Relaxed structures: P6/mmm YSi2(10-10) on Fm-3m K2Te(110)

6 cells of YSi2(10-10) on 2 of K2Te(110), with [1-210] along [001]; the film is strained by +0.0% and −3.6% in the plane and +1.5% along its normal. The learned potential PET-MAD placed the film on the substrate, for up to three pairs of terminations. DFT then relaxed up to 6 Å on each side of the interface, with the rest of the substrate held and the rest of the film rigid, and the same atoms of each slab alone.

The interface (28 K, 48 Si, 14 Te and 24 Y atoms), relaxed in r2SCAN+rVV10:
114
Lattice="0 8.1311 0 -11.4991 0 0 0 0 46.08" pbc="T T F"
K -8.63 1.867 6.705
K -2.88 1.867 6.705
K -8.629 6.262 6.701
K -2.879 6.262 6.701
Te -5.755 8.13 6.771
Te -0.005 8.13 6.771
Te -8.63 4.066 9.442
Te -2.881 4.066 9.442
K -5.752 2.044 9.537
K -0.003 2.044 9.537
K -5.753 6.087 9.539
K -0.003 6.087 9.539
Te -5.75 0 12.365
Te 0 0 12.365
K -8.624 2.033 12.365
K -2.875 2.033 12.365
K -8.624 6.098 12.365
K -2.875 6.098 12.365
K -5.75 2.033 15.239
K 0 2.033 15.239
Te -8.624 4.066 15.239
Te -2.875 4.066 15.239
K -5.75 6.098 15.239
K 0 6.098 15.239
Te -5.75 0 18.114
Te 0 0 18.114
K -8.624 2.033 18.114
K -2.875 2.033 18.114
K -8.624 6.098 18.114
K -2.875 6.098 18.114
K -11.457 2.069 20.939
K -5.762 2.071 20.937
K -11.458 6.038 20.928
K -5.762 6.038 20.927
Te -8.61 4.055 21.009
Te -2.86 4.054 20.979
Te -11.412 8.108 23.688
Te -5.774 8.11 23.684
K -2.845 1.98 23.835
K -2.847 6.096 23.839
K -8.595 2.054 23.979
K -8.594 6.029 23.981
Si -10.528 8.091 26.37
Si -6.625 8.091 26.368
Si -10.456 4.026 26.499
Si -6.694 4.026 26.498
Si -2.826 4.027 26.553
Si -2.825 8.091 26.584
Y -8.575 1.93 27.705
Y -4.752 1.992 27.664
Y -0.899 1.992 27.662
Y -8.575 6.121 27.703
Y -4.752 6.059 27.666
Y -0.899 6.058 27.664
Si -10.448 4.025 28.791
Si -6.702 4.025 28.79
Si -2.826 4.025 28.821
Si -10.525 8.091 28.751
Si -6.625 8.091 28.751
Si -2.825 8.09 28.851
Si -10.488 1.976 29.994
Si -6.661 1.975 29.995
Si -2.825 2.002 29.992
Si -2.825 6.046 29.992
Si -10.487 6.074 29.994
Si -6.662 6.074 29.995
Y -8.575 4.024 31.183
Y -4.743 4.024 31.187
Y -0.907 4.024 31.187
Y -8.575 8.09 31.215
Y -4.745 8.089 31.193
Y -0.905 8.089 31.192
Si -10.491 1.99 32.304
Si -6.658 1.99 32.304
Si -2.825 1.99 32.304
Si -10.491 6.056 32.304
Si -6.658 6.056 32.304
Si -2.825 6.056 32.304
Si -10.491 4.023 33.505
Si -6.658 4.023 33.505
Si -2.825 4.023 33.505
Si -10.491 8.088 33.505
Si -6.658 8.088 33.505
Si -2.825 8.088 33.505
Y -8.575 1.99 34.628
Y -4.742 1.99 34.628
Y -0.909 1.99 34.628
Y -8.575 6.056 34.628
Y -4.742 6.056 34.628
Y -0.909 6.056 34.628
Si -10.49 4.021 35.836
Si -6.657 4.021 35.836
Si -2.824 4.021 35.836
Si -10.49 8.086 35.836
Si -6.657 8.086 35.836
Si -2.824 8.086 35.836
Si -10.49 1.989 37.051
Si -6.657 1.989 37.051
Si -2.824 1.989 37.051
Si -10.49 6.054 37.051
Si -6.657 6.054 37.051
Si -2.824 6.054 37.051
Y -8.574 4.023 38.249
Y -4.74 4.023 38.249
Y -0.908 4.023 38.249
Y -8.574 8.088 38.249
Y -4.74 8.088 38.249
Y -0.908 8.088 38.249
Si -10.491 1.988 39.339
Si -6.658 1.988 39.339
Si -2.825 1.988 39.339
Si -10.491 6.053 39.339
Si -6.658 6.053 39.339
Si -2.825 6.053 39.339

The strained slab of P6/mmm YSi2(10-10) alone (48 Si and 24 Y atoms), relaxed in r2SCAN+rVV10:
72
Lattice="0 8.1311 0 -11.4991 0 0 0 0 25.92" pbc="T T F"
Si -10.486 4.021 6.583
Si -6.654 4.021 6.583
Si -2.82 4.021 6.583
Si -10.487 8.086 6.583
Si -6.654 8.086 6.583
Si -2.82 8.086 6.583
Y -8.57 1.988 7.715
Y -4.737 1.988 7.714
Y -0.904 1.988 7.714
Y -8.57 6.054 7.714
Y -4.737 6.053 7.714
Y -0.904 6.054 7.715
Si -10.487 4.021 8.858
Si -6.654 4.021 8.858
Si -2.821 4.021 8.858
Si -10.487 8.086 8.858
Si -6.654 8.086 8.858
Si -2.821 8.086 8.858
Si -10.486 1.988 10.056
Si -6.653 1.988 10.056
Si -2.82 1.988 10.056
Si -10.486 6.053 10.056
Si -6.653 6.053 10.056
Si -2.82 6.053 10.056
Y -8.57 4.021 11.261
Y -4.737 4.021 11.261
Y -0.904 4.021 11.261
Y -8.57 8.086 11.261
Y -4.737 8.086 11.261
Y -0.904 8.086 11.261
Si -10.486 1.988 12.359
Si -6.653 1.988 12.359
Si -2.82 1.988 12.359
Si -10.486 6.053 12.359
Si -6.653 6.053 12.359
Si -2.82 6.053 12.359
Si -10.486 4.021 13.561
Si -6.653 4.021 13.561
Si -2.82 4.021 13.561
Si -10.486 8.086 13.561
Si -6.653 8.086 13.561
Si -2.82 8.086 13.561
Y -8.57 1.988 14.683
Y -4.737 1.988 14.683
Y -0.904 1.988 14.683
Y -8.57 6.053 14.683
Y -4.737 6.053 14.683
Y -0.904 6.053 14.683
Si -10.485 4.018 15.892
Si -6.652 4.018 15.892
Si -2.819 4.018 15.892
Si -10.485 8.084 15.892
Si -6.652 8.084 15.892
Si -2.819 8.084 15.892
Si -10.485 1.986 17.106
Si -6.652 1.986 17.106
Si -2.819 1.986 17.106
Si -10.485 6.052 17.106
Si -6.652 6.052 17.106
Si -2.819 6.052 17.106
Y -8.569 4.02 18.304
Y -4.736 4.02 18.304
Y -0.902 4.02 18.304
Y -8.569 8.086 18.304
Y -4.736 8.086 18.304
Y -0.902 8.086 18.304
Si -10.486 1.985 19.394
Si -6.653 1.985 19.394
Si -2.82 1.985 19.394
Si -10.486 6.051 19.394
Si -6.653 6.051 19.394
Si -2.82 6.051 19.394
